Relaxed surfaces of NiPdO4 (P2/c)

Miller indices refer to the conventional cell with roughly a = 4.6 Å, b = 5.8 Å, c = 5.0 Å, beta = 111.2°. A slab's termination, or an adsorbate's site, needn't be the most stable one. Unless it was free, the lattice is the bulk crystal's, which may come from another functional.

A (100) slab (6 Ni, 24 O and 6 Pd atoms), relaxed in r2SCAN+rVV10:
36
Lattice="5.0342 0 0 0 5.833 0 0 0 24.8425" pbc="T T F"
O 2.899 0.649 7.149
O 0.469 2.113 7.127
O 2.986 3.72 7.127
O 0.382 5.184 7.149
Ni 1.259 0.708 8.094
Pd 3.776 2.158 8.099
Pd 1.259 3.675 8.099
Ni 3.776 5.125 8.094
O 4.657 0.645 9.037
O 2.14 5.188 9.037
O 2.045 2.109 9.067
O 4.562 3.724 9.067
O 1.218 0.647 11.479
O 3.826 2.111 11.451
O 1.309 3.722 11.451
O 3.735 5.186 11.479
Ni 4.614 0.708 12.421
Pd 2.097 2.158 12.421
Pd 4.614 3.675 12.421
Ni 2.097 5.125 12.421
O 2.976 0.647 13.363
O 0.368 2.111 13.391
O 2.885 3.722 13.391
O 0.459 5.186 13.363
O 4.571 0.645 15.806
O 2.149 2.109 15.775
O 4.666 3.724 15.775
O 2.054 5.188 15.806
Ni 2.935 0.708 16.748
Pd 0.418 2.158 16.744
Pd 2.936 3.675 16.744
Ni 0.418 5.125 16.748
O 1.295 0.649 17.694
O 3.725 2.113 17.716
O 1.208 3.72 17.716
O 3.812 5.184 17.694

A (100) slab (10 Ni, 40 O and 10 Pd atoms), relaxed in r2SCAN+rVV10 with the first 20 atoms held:
60
Lattice="5.0342 0 0 0 5.833 0 0 0 33.4649" pbc="T T F"
O 2.976 0.648 13.363
O 0.368 2.111 13.391
O 2.885 3.722 13.391
O 0.459 5.186 13.363
O 4.574 0.648 15.79
O 2.148 2.111 15.762
O 4.665 3.722 15.762
O 2.056 5.186 15.79
Ni 2.936 0.708 16.732
Pd 0.419 2.158 16.732
Pd 2.936 3.675 16.732
Ni 0.419 5.125 16.732
O 1.298 0.648 17.674
O 3.724 2.111 17.702
O 1.207 3.722 17.702
O 3.815 5.186 17.674
O 2.895 0.648 20.102
O 0.469 2.111 20.074
O 2.986 3.722 20.074
O 0.378 5.186 20.102
O 2.899 0.649 7.149
O 0.469 2.113 7.127
O 2.986 3.72 7.127
O 0.382 5.184 7.149
Ni 1.259 0.708 8.094
Pd 3.776 2.158 8.099
Pd 1.259 3.675 8.099
Ni 3.776 5.125 8.094
O 4.657 0.645 9.037
O 2.14 5.188 9.037
O 2.045 2.109 9.067
O 4.562 3.724 9.067
O 1.218 0.647 11.479
O 3.826 2.111 11.451
O 1.309 3.722 11.451
O 3.735 5.186 11.479
Ni 4.614 0.708 12.421
Pd 2.097 2.158 12.421
Pd 4.614 3.675 12.421
Ni 2.097 5.125 12.421
Ni 1.257 0.708 21.044
Pd 3.774 2.158 21.044
Pd 1.257 3.675 21.044
Ni 3.774 5.125 21.044
O 4.654 0.647 21.986
O 2.045 2.111 22.014
O 4.562 3.722 22.014
O 2.136 5.186 21.986
O 1.214 0.645 24.428
O 3.826 2.109 24.398
O 1.309 3.724 24.398
O 3.731 5.188 24.428
Ni 4.612 0.708 25.371
Pd 2.096 2.158 25.366
Pd 4.613 3.675 25.366
Ni 2.095 5.125 25.371
O 2.972 0.649 26.316
O 0.368 2.113 26.338
O 2.885 3.72 26.338
O 0.455 5.184 26.316
